Relaxed structures: In0.25Al0.125Ga0.625As/AlAs0.75Sb0.25 on GaAs(001)

Each layer is strained to the substrate's lattice, and an alloy is one quasirandom cell.

A superlattice of the two layers (Al28As42Ga13In7Sb6), relaxed in r2SCAN:
96
Lattice="7.9917 0 0 0 7.9917 0 0 0 35.3558" pbc="T T T"
Ga 0.013 4.008 0.623
In 0.054 7.974 0.699
In 3.94 0.065 0.806
Al 3.974 3.92 0.758
As 6.032 4.059 2.074
As 1.948 3.966 2.17
As 6.025 7.9 2.294
As 1.96 0.014 2.445
In 6.055 2.047 3.712
Al 1.946 2.059 3.738
Ga 1.975 5.919 3.695
Ga 6.025 5.922 3.672
As 3.91 2.107 5.144
As 4.007 5.876 5.058
As 7.99 5.962 5.167
As 0.094 1.999 5.301
Ga 0.01 4.012 6.645
Ga 3.988 4.012 6.615
In 3.987 7.968 6.608
Ga 0.014 7.951 6.654
As 2.006 4.013 8.04
As 5.99 4 8.023
As 1.918 7.977 8.172
As 6.078 7.986 8.153
Ga 1.985 2.049 9.505
Ga 6.012 2.049 9.503
Ga 1.988 5.946 9.507
Ga 6.011 5.942 9.504
As 0.002 2.114 10.939
As 3.999 2.097 10.903
As 0.012 5.881 10.918
As 3.991 5.895 10.88
Al 3.979 4.016 12.419
In 0.012 7.98 12.423
In 3.988 7.976 12.407
Ga 0.021 4.015 12.467
As 5.98 4.089 13.832
As 2.017 4.001 13.922
As 5.989 7.894 14.011
As 2.007 0.008 14.052
Al 2.015 2.017 15.396
In 5.978 2.045 15.425
Ga 5.992 5.946 15.428
Ga 2.002 5.987 15.402
As 0.013 5.988 16.845
As 0.113 1.993 16.888
As 3.883 1.994 16.947
As 3.983 5.99 16.858
Al 0.101 3.988 18.247
Al 0.011 0.003 18.293
Al 3.887 4.014 18.291
Al 3.986 7.971 18.336
As 1.978 7.99 19.744
As 6.016 0.027 19.754
As 1.973 3.989 19.779
Sb 6.01 3.981 19.787
Al 1.913 6 21.143
Al 1.989 1.983 21.199
Al 5.998 1.899 21.348
Al 6.113 6.106 21.264
As 0.054 1.981 22.707
As 3.938 1.977 22.698
As 0.066 6.011 22.724
Sb 3.966 6.006 22.718
Al 0.096 3.99 24.134
Al 0.113 0.006 24.151
Al 3.875 0.101 24.24
Al 3.892 3.888 24.221
As 1.969 0.017 25.717
Sb 6.011 0.016 25.71
As 1.971 3.983 25.719
Sb 6.012 3.982 25.722
Al 1.993 6.016 27.137
Al 1.98 1.981 27.153
Al 6.005 1.992 27.371
Al 5.989 6.002 27.351
As 0.065 1.969 28.665
As 3.928 1.971 28.662
As 0.062 6.03 28.671
As 3.925 6.031 28.668
Al 0.114 3.983 30.013
Al 3.87 3.998 30.027
Al 0.029 0.024 30.141
Al 3.962 0.01 30.154
As 1.982 3.967 31.548
Sb 5.997 3.986 31.512
As 1.984 0.037 31.608
As 6.004 0.041 31.564
Al 1.913 5.975 32.923
Al 6.094 6.086 33.026
Al 5.985 1.942 33.124
Al 1.999 2.028 33.058
As 0.015 2.061 34.498
As 3.975 2.072 34.522
As 0.044 5.93 34.463
Sb 3.966 5.93 34.488
